Sr2Ni4Si3 (I-4m2)

Sr2Ni4Si3 was derived from Sr2Pt4Si3 (I-4m2; itself a constructed crystal) by replacing Pt by Ni.

How was it computed?
We optimised the atoms and lattice with plane-wave r2SCAN in VASP, keeping the symmetry. We then ran PBEsol+SOC (VASP) on the result. For comparison we relaxed it with PBEsol (VASP) and the machine-learned potential PET-OMat-S.

Computing times, on virtual CPUs of a shared Intel Xeon server
Method | k-points | One run
r2SCAN (VASP) | 7×7×7 | not given
PBEsol (VASP) | 7×7×7 | not given
PBEsol+SOC (VASP) | 7×7×7 | not given
OFR2 (VASP) | 7×7×7 | not given
PET-OMat-S | n/a | under 1 s on 1 CPU
PBEsol+DMFT (w2dynamics) | 8×8×8 | 12 min on 8 CPUs
One run is the wall time to compute the 9-atom cell from scratch, at fixed geometry with those k-points, plus any analysis of its bands, orbitals and charges, which differs between methods. DMFT's k-points and times are for primitive cells, which can have fewer atoms, and one run covers its bands and all the iterations of its loop.

In a related crystal, the density of states at E_F still moved on a denser k-mesh. r2SCAN tends to overstate a metal's moments. The density of states is a broadened average over interpolated bands, and can be 20% or more from the value at the Fermi level itself. The spins were started parallel, and another order may lie lower.

Where are the atoms?
Tetragonal, I-4m2 (No. 119), with a = 4.060 Å, c = 19.197 Å
Si 2c (0, 1/2, 1/4), 4e (0, 0, 0.4346)
Sr 4e (0, 0, 0.1295)
Ni 4e (0, 0, 0.3084), 4f (0, 1/2, 0.0004)

What is known of its stability?
At 0 K, PET-OMat-S finds it unstable, with imaginary vibration in a supercell of 36 atoms (down to 60i cm⁻¹).

What does the calculation predict?
Property | Method and value
Formation energy (eV/atom) | r2SCAN gives −0.338, PBEsol gives −0.359, PET-OMat-S gives −0.362
Spin moment per atom (μB) | r2SCAN gives 0.12, PBEsol gives 0.07, PBEsol+SOC gives 0.07
Volume per atom (Å³) | r2SCAN gives 17.58, PBEsol gives 17.16, PET-OMat-S gives 17.73
Bulk modulus (GPa) | PET-OMat-S gives 86
Density of states at E_F (states/eV per atom) | r2SCAN gives 0.58, PBEsol gives 0.81, PBEsol+SOC gives 0.81

It has no band gap in r2SCAN, and the states at the Fermi level are mainly Ni d. Dynamical mean-field theory (PBEsol+DMFT in w2dynamics; U = 8.5 eV and J = 0.93 eV on Ni d) describes the paramagnet at 600 K. Such results depend on U and J. The paramagnet is a Fermi liquid. It has a mass enhancement of 1.4 and no large unscreened d moment.